Relaxed structures from a DFT study of an O vacancy near the interface of amorphous Al2O3 on bixbyite In2O3(001)

They can include metastable forms and reference structures, such as a clean host or a free molecule. Learned potentials proposed many of the starting structures, and made any amorphous part.

A reaction's end (Al44HIn48O137, charge +1), relaxed in r2SCAN:
230
Lattice="10.1571 0 0 0 10.1571 0 0 0 26.5713" pbc="T T T"
O 1.564 1.08 0
O 6.54 4.009 0.14
O 1.937 4.526 0.186
O 3.832 9.427 0.353
In 2.64 7.7 0.872
In 0.057 4.937 0.976
In 7.865 2.667 1.139
In 2.702 2.807 1.147
In 7.534 7.724 1.14
In 0.184 9.796 1.08
In 5.269 0.537 1.228
In 5.291 5.402 1.176
O 9.285 1.2 2.12
O 1.167 6.374 2.082
O 4.188 4.015 2.216
O 6.261 9.076 2.168
O 3.942 6.764 2.285
O 3.665 1.356 2.497
O 8.752 4.133 2.47
O 6.702 6.325 2.527
O 9.018 8.624 2.469
O 1.669 9.111 2.502
O 6.493 1.713 2.628
O 1.384 3.569 2.654
In 7.782 0.093 3.341
In 2.637 5.193 3.269
In 9.976 2.648 3.647
In 0.416 7.648 3.557
In 4.922 2.676 3.727
In 5.37 7.752 3.686
In 2.739 0.143 3.897
In 7.766 5.224 4.019
O 1.368 1.574 4.797
O 6.44 3.672 4.821
O 1.729 6.333 4.827
O 9.082 6.796 4.815
O 8.713 1.27 4.88
O 3.647 4.09 4.898
O 6.671 9.184 4.885
O 4.113 1.247 5.238
O 9.223 4.015 5.237
O 6.294 6.435 5.238
O 0.977 8.91 5.38
H 0.34 8.488 5.998
In 2.814 7.694 6.119
In 2.698 2.674 6.214
In 7.781 2.733 6.238
In 5.228 4.866 6.235
In 0.164 5.561 6.215
In 7.71 7.753 6.229
In 0.109 0.614 6.258
In 5.291 10.032 6.303
O 9.204 9.117 7.149
O 6.368 1.404 7.22
O 1.283 4.032 7.196
O 4.146 6.414 7.216
O 3.668 9.193 7.464
O 1.725 1.281 7.574
O 6.812 4.148 7.569
O 8.757 6.367 7.557
O 1.379 6.838 7.576
O 9.115 1.764 7.677
O 4.032 3.64 7.662
O 6.443 8.771 7.673
In 2.697 5.243 8.436
In 7.782 0.183 8.452
In 0.522 2.725 8.797
In 5.586 2.735 8.816
In 4.884 7.79 8.775
In 9.987 7.775 8.77
In 2.695 0.166 9.095
In 7.79 5.262 9.111
O 4.024 1.742 9.929
O 9.134 3.684 9.886
O 6.442 6.838 9.85
O 1.359 8.764 9.872
O 8.765 9.216 9.935
O 6.81 1.302 9.961
O 1.73 4.145 9.988
O 3.648 6.392 9.964
O 1.274 1.37 10.349
O 6.387 4.086 10.322
O 9.221 6.449 10.334
O 4.106 9.168 10.288
In 5.204 0.55 11.339
In 7.809 2.735 11.305
In 0.157 4.899 11.329
In 5.272 5.629 11.307
In 2.699 7.836 11.308
In 7.751 7.806 11.301
In 0.143 10.011 11.321
In 2.693 2.694 11.362
O 4.148 4.058 12.177
O 6.299 9.153 12.226
O 1.254 6.453 12.343
O 9.204 1.393 12.381
O 6.434 1.838 12.634
O 6.825 6.386 12.624
O 8.774 4.144 12.666
O 4.046 6.902 12.688
O 9.117 8.783 12.652
O 1.705 9.213 12.657
O 3.635 1.331 12.849
O 1.377 3.67 12.766
In 7.69 0.159 13.432
In 2.747 5.298 13.4
In 0.425 7.755 13.823
In 4.942 2.78 13.855
In 10.003 2.762 13.949
In 5.519 7.776 13.949
In 7.895 5.339 14.186
In 2.556 0.105 14.291
O 3.884 4.325 14.833
O 8.943 7.009 14.903
O 6.989 8.991 14.875
O 4.162 9.094 15.008
O 1.078 1.461 15.11
O 6.737 3.606 15.077
O 8.692 1.156 15.2
O 5.812 1.292 15.185
O 2.124 6.33 15.241
O 6.121 6.183 15.273
O 9.373 4.196 15.383
O 1.115 8.956 15.439
Al 7.268 2.037 15.79
Al 8.005 8.109 15.945
Al 4.775 0.213 16.074
Al 10.145 0.213 16.11
O 3.348 1.226 16.307
Al 6.016 4.753 16.251
Al 3.102 4.989 16.303
O 1.648 3.934 16.457
Al 1.727 7.365 16.672
Al 1.914 2.144 16.776
Al 0.09 4.811 16.774
O 9.134 9.091 16.923
O 4.642 4.108 17.16
O 0.188 6.542 17.254
O 7.048 7.647 17.346
O 7.472 4.896 17.378
O 5.646 9.995 17.524
O 0.611 1.127 17.555
O 7.337 2.11 17.553
O 3.04 6.262 17.594
O 1.446 8.588 17.99
Al 9.849 8.138 18.341
Al 8.022 3.516 18.429
O 9.794 3.991 18.388
Al 7.467 6.328 18.387
O 2.421 2.825 18.535
Al 5.871 8.439 18.475
Al 4.147 3.235 18.603
Al 6.534 0.879 18.708
O 4.188 8.228 18.948
O 5.95 6.511 19.234
Al 0.727 0.72 19.291
Al 3.794 6.424 19.301
Al 2.581 8.771 19.302
O 5.004 1.834 19.384
O 8.775 6.974 19.426
Al 1.092 3.595 19.487
O 6.83 9.434 19.569
O 9.733 9.522 19.63
O 6.903 3.934 19.707
O 4.198 4.592 19.714
O 2.425 0.293 19.783
O 7.702 1.467 20.032
O 2.187 7.261 20.11
O 0.268 2.184 20.218
O 1.815 4.725 20.645
Al 5.896 5.292 20.603
Al 8.214 9.871 20.66
Al 3.931 1.016 20.773
Al 6.491 2.575 20.916
O 4.375 6.356 21.197
Al 8.493 6.832 21.234
Al 1.544 6.322 21.44
O 3.086 2.433 21.536
Al 3.617 4.226 21.502
Al 9.304 2.29 21.646
O 5.547 1.217 21.733
O 7.248 5.726 21.695
O 5.433 3.936 21.785
O 7.845 8.41 21.795
O 3.728 9.486 21.768
O 9.992 6.177 21.948
O 9.137 0.55 22.041
O 7.778 2.994 22.089
Al 3.995 7.73 22.213
O 0.211 3.397 22.591
O 2.349 7.303 22.744
O 1.461 0.931 22.946
Al 1.893 2.799 22.925
Al 6.898 4.236 23.077
O 2.804 4.462 23.091
Al 2.914 10.139 23.185
Al 6.911 8.31 23.347
Al 10.136 0.043 23.401
Al 9.934 4.987 23.362
Al 5.701 1.184 23.479
O 5.193 7.757 23.528
O 0.094 8.532 23.941
O 6.868 10.024 23.994
O 4.079 0.9 24.12
O 8.407 4.7 24.128
O 6.149 2.728 24.162
O 6.087 5.389 24.16
O 7.927 7.385 24.424
O 0.868 5.841 24.501
Al 1.727 7.633 24.459
O 2.489 9.284 24.617
O 1.697 2.986 24.703
O 9.468 1.001 24.793
Al 4.833 6.377 24.9
Al 2.407 4.769 25.018
Al 7.475 5.8 25.238
Al 7.894 0.333 25.385
O 3.124 6.788 25.356
Al 9.42 7.774 25.398
Al 0.445 2.164 25.604
Al 5.317 3.236 25.622
O 4.196 4.61 25.57
Al 3.198 0.417 25.737
O 6.032 6.758 26.282
O 0.847 8.064 26.334
O 8.573 9.13 26.326
O 4.223 1.96 26.42
O 6.916 1.167 26.523
O 8.774 6.329 26.522
O 9.568 3.16 26.56

A reaction's end (Al44HIn48O137, charge +1), relaxed in HSE06:
230
Lattice="10.1571 0 0 0 10.1571 0 0 0 26.5713" pbc="T T T"
O 9.567 3.171 0.013
O 6.487 3.95 0.2
O 1.932 4.529 0.191
O 3.842 9.432 0.356
In 2.645 7.717 0.902
In 0.075 4.937 1.02
In 7.863 2.65 1.142
In 7.583 7.716 1.144
In 0.182 9.799 1.074
In 5.26 0.527 1.245
In 2.701 2.822 1.161
In 5.295 5.388 1.19
O 9.287 1.204 2.128
O 1.169 6.396 2.145
O 4.171 4.023 2.244
O 6.284 9.054 2.155
O 3.969 6.763 2.301
O 1.69 9.138 2.429
O 3.629 1.345 2.522
O 8.737 4.122 2.483
O 6.743 6.301 2.513
O 9.043 8.633 2.497
O 6.468 1.683 2.642
O 1.365 3.59 2.651
In 7.789 0.093 3.343
In 2.625 5.2 3.301
In 0.476 7.726 3.642
In 5.485 7.697 3.644
In 4.9 2.652 3.744
In 9.941 2.677 3.661
In 2.526 0.265 3.909
In 7.775 5.211 4.042
H 4.013 8.403 4.649
O 6.426 3.65 4.829
O 9.101 6.804 4.814
O 8.724 1.238 4.881
O 1.299 1.73 4.851
O 3.647 4.068 4.913
O 1.735 6.342 4.884
O 6.666 9.17 4.874
O 4.05 1.176 5.221
O 6.314 6.418 5.232
O 1.364 9.116 5.197
O 9.191 4.029 5.253
In 0.152 0.486 6.232
In 2.681 2.683 6.243
In 7.788 2.703 6.238
In 5.22 4.869 6.237
In 0.14 5.564 6.234
In 7.741 7.764 6.218
In 2.637 7.726 6.262
In 5.288 10.024 6.291
O 6.355 1.395 7.207
O 1.27 4.037 7.213
O 4.098 6.425 7.186
O 9.193 9.108 7.154
O 3.675 9.181 7.456
O 1.731 1.263 7.578
O 9.134 1.724 7.643
O 6.803 4.132 7.564
O 8.732 6.363 7.558
O 4.032 3.644 7.668
O 1.328 6.792 7.657
O 6.437 8.766 7.65
In 7.787 0.18 8.432
In 2.691 5.223 8.452
In 0.505 2.703 8.783
In 5.587 2.729 8.811
In 4.883 7.777 8.754
In 9.951 7.782 8.774
In 2.693 0.166 9.101
In 7.78 5.252 9.107
O 6.43 6.83 9.841
O 6.811 1.303 9.941
O 4.026 1.736 9.929
O 9.128 3.675 9.877
O 1.35 8.764 9.865
O 8.751 9.215 9.931
O 1.718 4.127 9.989
O 3.649 6.39 9.952
O 1.27 1.366 10.346
O 6.382 4.082 10.316
O 9.204 6.44 10.332
O 4.101 9.161 10.268
In 5.205 0.544 11.324
In 7.803 2.731 11.298
In 0.153 4.894 11.32
In 5.265 5.625 11.3
In 2.694 7.833 11.296
In 7.739 7.802 11.293
In 0.138 10.011 11.31
In 2.688 2.692 11.359
O 4.139 4.06 12.172
O 6.301 9.157 12.211
O 1.253 6.448 12.347
O 9.194 1.389 12.375
O 6.427 1.83 12.619
O 6.814 6.383 12.612
O 9.111 8.785 12.631
O 1.701 9.211 12.642
O 8.772 4.14 12.655
O 4.041 6.898 12.676
O 3.631 1.33 12.84
O 1.373 3.671 12.759
In 7.686 0.155 13.422
In 2.748 5.294 13.402
In 4.937 2.767 13.845
In 0.41 7.765 13.8
In 10.004 2.756 13.937
In 5.519 7.767 13.937
In 7.893 5.33 14.174
In 2.556 0.094 14.28
O 3.888 4.314 14.826
O 8.94 7.001 14.875
O 6.994 8.976 14.853
O 4.174 9.102 14.979
O 1.071 1.446 15.093
O 6.736 3.601 15.072
O 8.685 1.148 15.191
O 5.811 1.294 15.181
O 6.132 6.175 15.259
O 2.143 6.306 15.251
O 9.372 4.183 15.366
O 1.112 8.943 15.414
Al 7.268 2.033 15.787
Al 8.002 8.092 15.928
Al 4.776 0.209 16.062
Al 10.149 0.198 16.095
Al 6.011 4.746 16.239
O 3.341 1.211 16.28
Al 3.099 4.971 16.301
O 1.645 3.914 16.449
Al 1.72 7.325 16.679
Al 1.915 2.127 16.763
Al 0.085 4.79 16.761
O 9.137 9.074 16.901
O 4.639 4.103 17.157
O 0.175 6.52 17.237
O 7.047 7.646 17.34
O 7.461 4.893 17.376
O 0.622 1.106 17.541
O 5.636 9.995 17.522
O 7.333 2.106 17.552
O 3.026 6.236 17.605
O 1.441 8.559 17.985
Al 9.841 8.135 18.327
Al 8.013 3.515 18.423
O 9.788 3.978 18.375
Al 7.465 6.327 18.382
O 2.422 2.816 18.525
Al 5.87 8.437 18.472
Al 4.146 3.235 18.603
Al 6.525 0.88 18.71
O 4.185 8.214 18.935
O 5.958 6.513 19.238
Al 0.729 0.713 19.28
Al 3.784 6.417 19.307
Al 2.579 8.757 19.294
O 4.997 1.833 19.387
O 8.776 6.972 19.417
Al 1.091 3.587 19.474
O 6.828 9.437 19.561
O 9.728 9.521 19.611
O 6.905 3.929 19.71
O 4.204 4.59 19.714
O 2.423 0.277 19.78
O 7.696 1.463 20.039
O 2.197 7.258 20.12
O 0.264 2.178 20.203
O 1.816 4.722 20.623
Al 5.898 5.293 20.604
Al 8.218 9.869 20.651
Al 3.925 1.016 20.779
Al 6.486 2.577 20.92
O 4.373 6.356 21.195
Al 8.5 6.829 21.226
Al 1.563 6.31 21.45
O 3.081 2.432 21.536
Al 3.615 4.221 21.494
Al 9.296 2.285 21.632
O 5.538 1.225 21.74
O 7.256 5.724 21.69
O 5.434 3.941 21.789
O 7.849 8.408 21.788
O 3.728 9.493 21.78
O 10.003 6.179 21.94
O 9.15 0.546 22.034
O 7.773 2.987 22.095
Al 3.997 7.731 22.215
O 0.201 3.4 22.57
O 2.357 7.306 22.751
Al 1.88 2.811 22.919
O 1.466 0.943 22.963
Al 6.906 4.236 23.081
O 2.78 4.472 23.067
Al 2.921 10.152 23.197
Al 6.915 8.319 23.341
Al 10.14 0.056 23.408
Al 9.947 4.992 23.353
Al 5.702 1.192 23.484
O 5.206 7.75 23.521
O 0.11 8.549 23.949
O 6.871 10.029 23.995
O 4.083 0.912 24.135
O 8.419 4.718 24.12
O 6.151 2.729 24.178
O 6.104 5.391 24.169
O 7.941 7.414 24.427
O 0.874 5.854 24.494
Al 1.746 7.641 24.471
O 2.504 9.291 24.624
O 1.669 3.017 24.694
O 9.463 1.011 24.799
Al 4.84 6.363 24.91
Al 2.396 4.78 25.02
Al 7.495 5.837 25.216
Al 7.896 0.325 25.391
O 3.137 6.788 25.369
Al 9.448 7.779 25.397
O 4.189 4.603 25.548
Al 0.439 2.183 25.612
Al 5.301 3.226 25.632
Al 3.197 0.423 25.749
O 6.05 6.729 26.293
O 0.869 8.055 26.332
O 8.599 9.13 26.335
O 4.21 1.958 26.443
O 6.921 1.135 26.545
O 8.791 6.334 26.519
O 1.559 1.095 26.567

A reaction's end (Al44HIn48O137, charge +1), relaxed in HSE06:
230
Lattice="10.1571 0 0 0 10.1571 0 0 0 26.5713" pbc="T T T"
O 9.536 3.175 0.003
O 6.494 3.968 0.167
O 1.886 4.526 0.173
O 3.854 9.45 0.313
In 2.564 7.787 0.693
In 0.026 4.946 1.006
In 2.705 2.835 1.137
In 0.146 9.811 1.086
In 7.85 2.657 1.151
In 5.367 5.369 1.232
In 7.539 7.737 1.212
In 5.263 0.526 1.262
O 3.743 6.683 2.016
O 9.285 1.223 2.126
O 1.073 6.341 2.181
O 6.303 9.105 2.231
O 4.163 4.06 2.255
O 1.71 9.123 2.377
O 3.652 1.37 2.51
O 8.715 4.136 2.493
O 9.053 8.648 2.509
O 6.481 1.724 2.645
O 1.361 3.53 2.633
O 6.655 6.36 2.616
H 3.944 7.389 2.653
In 2.543 5.129 3.315
In 7.817 0.13 3.357
In 0.504 7.733 3.634
In 9.952 2.675 3.678
In 4.924 2.675 3.755
In 2.59 0.246 3.887
In 5.541 7.853 4.011
In 7.815 5.251 4.075
O 1.354 1.717 4.844
O 6.459 3.668 4.849
O 9.175 6.827 4.848
O 8.778 1.267 4.893
O 3.672 4.07 4.919
O 1.79 6.334 4.879
O 6.847 9.249 4.995
O 4.112 1.177 5.221
O 1.452 9.104 5.177
O 9.242 4.048 5.261
O 6.483 6.418 5.386
In 0.224 0.491 6.233
In 2.735 2.676 6.25
In 0.21 5.573 6.248
In 2.743 7.71 6.229
In 7.844 2.725 6.258
In 5.282 4.871 6.261
In 7.869 7.783 6.311
In 5.353 10.062 6.345
O 6.418 1.424 7.242
O 1.328 4.037 7.224
O 4.174 6.423 7.209
O 9.305 9.124 7.204
O 3.738 9.181 7.466
O 1.792 1.265 7.588
O 9.197 1.733 7.649
O 6.869 4.137 7.596
O 8.84 6.36 7.612
O 4.089 3.646 7.677
O 1.42 6.807 7.652
O 6.513 8.796 7.708
In 7.864 0.201 8.466
In 2.752 5.229 8.461
In 0.561 2.71 8.793
In 5.643 2.743 8.834
In 4.947 7.785 8.771
In 10.046 7.777 8.809
In 2.749 0.169 9.111
In 7.841 5.255 9.133
O 4.078 1.743 9.943
O 9.183 3.675 9.898
O 6.49 6.83 9.856
O 1.417 8.772 9.889
O 6.868 1.311 9.966
O 1.772 4.134 10
O 3.707 6.395 9.968
O 8.818 9.218 9.957
O 6.434 4.088 10.342
O 4.155 9.168 10.283
O 1.32 1.369 10.356
O 9.262 6.446 10.364
In 5.255 0.551 11.335
In 7.851 2.736 11.319
In 0.203 4.893 11.336
In 5.313 5.63 11.312
In 2.748 7.84 11.312
In 7.792 7.807 11.307
In 0.188 10.018 11.332
In 2.732 2.696 11.369
O 4.181 4.066 12.187
O 6.345 9.16 12.22
O 9.241 1.395 12.392
O 1.298 6.453 12.354
O 6.469 1.833 12.638
O 6.855 6.391 12.623
O 8.813 4.147 12.671
O 4.083 6.903 12.691
O 9.154 8.792 12.655
O 1.74 9.21 12.66
O 1.415 3.674 12.775
O 3.664 1.337 12.852
In 7.729 0.158 13.432
In 2.786 5.303 13.408
In 4.967 2.776 13.849
In 0.446 7.754 13.815
In 10.036 2.766 13.949
In 5.551 7.782 13.942
In 7.918 5.334 14.185
In 2.577 0.103 14.29
O 3.93 4.343 14.843
O 8.962 7.004 14.888
O 7.015 8.989 14.863
O 4.193 9.109 14.986
O 1.086 1.445 15.102
O 6.75 3.608 15.072
O 8.701 1.153 15.204
O 5.822 1.308 15.194
O 2.133 6.311 15.249
O 6.159 6.19 15.264
O 9.383 4.182 15.381
O 1.131 8.942 15.43
Al 7.284 2.041 15.793
Al 8.011 8.09 15.934
Al 0 0.196 16.102
Al 4.787 0.22 16.066
Al 6 4.752 16.226
O 3.35 1.217 16.29
Al 3.104 4.983 16.305
O 1.656 3.918 16.453
Al 1.721 7.344 16.676
Al 1.92 2.128 16.771
Al 0.095 4.797 16.77
O 9.143 9.073 16.908
O 4.641 4.11 17.167
O 0.185 6.525 17.252
O 7.043 7.658 17.345
O 7.452 4.9 17.375
O 0.622 1.109 17.546
O 5.638 10.007 17.527
O 7.339 2.111 17.559
O 3.039 6.258 17.594
O 1.433 8.573 17.989
Al 9.838 8.13 18.333
Al 8.005 3.529 18.422
O 9.783 3.981 18.377
Al 7.445 6.331 18.381
O 2.418 2.813 18.529
Al 5.864 8.452 18.47
Al 4.141 3.239 18.605
Al 6.525 0.89 18.714
O 4.182 8.231 18.942
O 5.934 6.512 19.232
Al 0.718 0.705 19.282
Al 3.792 6.427 19.298
Al 2.573 8.76 19.295
O 4.995 1.841 19.394
O 8.755 6.972 19.418
Al 1.079 3.575 19.472
O 6.82 9.445 19.564
O 9.717 9.515 19.621
O 6.892 3.934 19.71
O 4.186 4.594 19.715
O 2.413 0.279 19.783
O 7.689 1.47 20.051
O 2.186 7.249 20.097
O 0.248 2.17 20.199
O 1.794 4.714 20.619
Al 5.876 5.292 20.603
Al 8.203 9.866 20.657
Al 3.907 1.016 20.779
Al 6.46 2.579 20.918
O 4.359 6.36 21.192
Al 8.469 6.832 21.225
Al 1.529 6.305 21.416
O 3.058 2.431 21.531
Al 3.59 4.22 21.49
Al 9.258 2.282 21.613
O 5.515 1.222 21.738
O 7.227 5.727 21.695
O 5.408 3.942 21.786
O 7.817 8.408 21.792
O 3.705 9.49 21.781
O 9.973 6.175 21.923
O 9.118 0.548 22.037
O 7.745 2.992 22.096
Al 3.97 7.729 22.21
O 0.167 3.396 22.555
O 2.314 7.313 22.711
Al 1.846 2.806 22.904
O 1.434 0.936 22.951
Al 6.877 4.241 23.08
O 2.751 4.468 23.061
Al 2.883 10.141 23.192
Al 9.908 4.985 23.336
Al 6.872 8.321 23.341
Al 10.106 0.06 23.408
Al 5.67 1.192 23.481
O 5.166 7.748 23.525
O 0.049 8.542 23.928
O 6.836 10.032 23.998
O 4.047 0.908 24.122
O 8.386 4.726 24.121
O 6.119 2.73 24.169
O 6.068 5.386 24.176
O 7.883 7.411 24.43
Al 1.671 7.628 24.397
O 0.839 5.849 24.468
O 2.45 9.285 24.622
O 1.637 3.007 24.679
O 9.435 1.007 24.806
Al 4.799 6.351 24.919
Al 2.356 4.768 25.002
Al 7.452 5.831 25.232
O 3.079 6.796 25.317
Al 7.859 0.336 25.395
Al 9.366 7.798 25.396
O 4.146 4.608 25.535
Al 0.414 2.182 25.613
Al 5.278 3.246 25.617
Al 3.182 0.451 25.732
O 5.999 6.726 26.314
O 0.772 8.066 26.307
O 8.539 9.141 26.347
O 4.199 1.974 26.43
O 6.892 1.159 26.545
O 8.727 6.348 26.536
O 1.544 1.097 26.56
